Relaxed structures: Fd-3m Ge(111) on R-3m Bi2Te3(0001)

4 cells of Ge(111) on 3 of Bi2Te3(0001), with [1-10] along [10-10]; the film is strained by −4.9% and −4.9% in the plane and +2.8% along its normal. The learned potential PET-MAD placed the film on the substrate, for up to three pairs of terminations. DFT then relaxed up to 6 Å on each side of the interface, with the rest of the substrate held and the rest of the film rigid, and the same atoms of each slab alone.

The interface (Bi18Ge56H4Te27), relaxed in r2SCAN+rVV10:
105
Lattice="0 7.6092 0 -6.5898 -3.8046 0 0 0 67.2" pbc="T T F"
Te -6.583 -3.8 6.651
Te -4.386 0.005 6.651
Te -2.189 3.81 6.651
Bi -4.386 -2.531 8.358
Bi -6.583 1.273 8.358
Bi -2.19 1.273 8.358
Te -6.586 -1.264 10.422
Te -2.193 -1.264 10.422
Te -4.39 2.54 10.422
Bi -4.393 0 12.459
Bi 0 0 12.459
Bi -2.197 3.805 12.459
Te -4.393 -2.536 14.178
Te -2.197 1.268 14.178
Te 0 5.073 14.178
Te -2.197 -1.268 17.19
Te -4.393 2.536 17.19
Te 0 2.536 17.19
Bi -4.393 0 18.909
Bi 0 0 18.909
Bi -2.197 3.805 18.909
Te -4.393 -2.536 20.948
Te -2.197 1.268 20.948
Te 0 5.073 20.948
Bi -2.197 -1.268 22.986
Bi -4.393 2.536 22.986
Bi 0 2.536 22.986
Te -4.393 0 24.705
Te 0 0 24.705
Te -2.197 3.805 24.705
Te -4.393 -2.536 27.717
Te -2.197 1.268 27.717
Te 0 5.073 27.717
Bi -2.197 -1.268 29.436
Bi -4.393 2.536 29.436
Bi 0 2.536 29.436
Te -4.368 0.011 31.498
Te -2.225 3.817 31.505
Te -0.002 7.574 31.5
Bi -2.261 1.232 33.553
Bi -4.34 5.033 33.555
Bi -0.001 5.138 33.553
Te -4.397 2.532 35.317
Te -2.2 6.336 35.292
Te -0.006 2.531 35.39
Ge -3.318 0.541 37.751
Ge -3.252 4.457 37.751
Ge -0.083 6.356 37.755
Ge -0.02 2.517 38.145
Ge -5.483 0.724 38.809
Ge -2.322 2.491 38.81
Ge -5.43 4.346 38.81
Ge -2.212 -1.277 38.93
Ge -5.51 0.623 41.258
Ge -2.214 2.52 41.258
Ge -5.504 4.425 41.258
Ge -2.215 6.327 41.328
Ge -4.423 -1.278 42.197
Ge -1.106 0.631 42.197
Ge -4.409 2.523 42.187
Ge -1.11 4.414 42.197
Ge -4.408 -1.279 44.63
Ge -1.113 0.624 44.63
Ge -4.408 2.526 44.63
Ge -1.113 4.428 44.63
Ge -3.309 0.624 45.541
Ge -0.014 2.526 45.541
Ge -3.309 4.428 45.541
Ge -0.014 6.331 45.541
Ge -3.309 0.624 47.988
Ge -0.014 2.526 47.988
Ge -3.309 4.428 47.988
Ge -0.014 6.331 47.988
Ge -5.506 0.624 48.9
Ge -2.211 2.526 48.9
Ge -5.506 4.428 48.9
Ge -2.211 6.331 48.9
Ge -5.506 0.624 51.347
Ge -2.211 2.526 51.347
Ge -5.506 4.428 51.347
Ge -2.211 6.331 51.347
Ge -4.408 -1.279 52.258
Ge -1.113 0.624 52.258
Ge -4.408 2.526 52.258
Ge -1.113 4.428 52.258
Ge -4.406 -1.284 54.7
Ge -1.111 0.619 54.7
Ge -4.406 2.521 54.7
Ge -1.111 4.423 54.7
Ge -3.307 0.617 55.611
Ge -0.012 2.519 55.611
Ge -3.307 4.422 55.611
Ge -0.012 6.324 55.611
Ge -3.307 0.616 58.045
Ge -0.012 2.518 58.045
Ge -3.307 4.421 58.045
Ge -0.012 6.323 58.045
Ge -5.503 0.615 58.923
Ge -2.209 2.518 58.923
Ge -5.503 4.42 58.923
Ge -2.209 6.322 58.923
H -5.501 0.616 60.462
H -2.206 2.519 60.462
H -5.501 4.421 60.462
H -2.206 6.323 60.462

The strained slab of Fd-3m Ge(111) alone (Ge56H4), relaxed in r2SCAN+rVV10:
60
Lattice="0 7.6092 0 -6.5898 -3.8046 0 0 0 38.4" pbc="T T F"
Ge -6.583 -1.294 7.707
Ge -6.583 2.511 7.707
Ge -3.437 0.604 8.854
Ge -3.437 4.408 8.854
Ge -5.793 -3.198 9.04
Ge -5.794 0.606 9.04
Ge -2.049 2.503 9.031
Ge -2.049 6.308 9.031
Ge -5.531 0.61 11.496
Ge -2.227 2.517 11.529
Ge -5.531 4.415 11.496
Ge -2.227 6.321 11.53
Ge -4.438 -1.295 12.418
Ge -4.438 2.51 12.418
Ge -1.127 0.611 12.45
Ge -1.126 4.416 12.45
Ge -4.421 -1.293 14.869
Ge -1.127 0.609 14.869
Ge -4.421 2.512 14.869
Ge -1.127 4.414 14.869
Ge -3.323 0.609 15.781
Ge -0.028 2.512 15.781
Ge -3.323 4.414 15.781
Ge -0.028 6.316 15.781
Ge -3.323 0.609 18.228
Ge -0.028 2.512 18.228
Ge -3.323 4.414 18.228
Ge -0.028 6.316 18.228
Ge -5.52 0.609 19.14
Ge -2.225 2.512 19.14
Ge -5.52 4.414 19.14
Ge -2.225 6.316 19.14
Ge -5.52 0.609 21.587
Ge -2.225 2.512 21.587
Ge -5.52 4.414 21.587
Ge -2.225 6.316 21.587
Ge -4.421 -1.293 22.498
Ge -1.127 0.609 22.498
Ge -4.421 2.512 22.498
Ge -1.127 4.414 22.498
Ge -4.42 -1.298 24.94
Ge -1.125 0.604 24.94
Ge -4.42 2.507 24.94
Ge -1.125 4.409 24.94
Ge -3.321 0.603 25.851
Ge -0.026 2.505 25.851
Ge -3.321 4.407 25.851
Ge -0.026 6.31 25.851
Ge -3.321 0.602 28.285
Ge -0.026 2.504 28.285
Ge -3.321 4.406 28.285
Ge -0.026 6.309 28.285
Ge -5.517 0.601 29.163
Ge -2.222 2.503 29.163
Ge -5.517 4.406 29.163
Ge -2.222 6.308 29.163
H -5.515 0.602 30.701
H -2.22 2.504 30.701
H -5.515 4.407 30.701
H -2.22 6.309 30.701
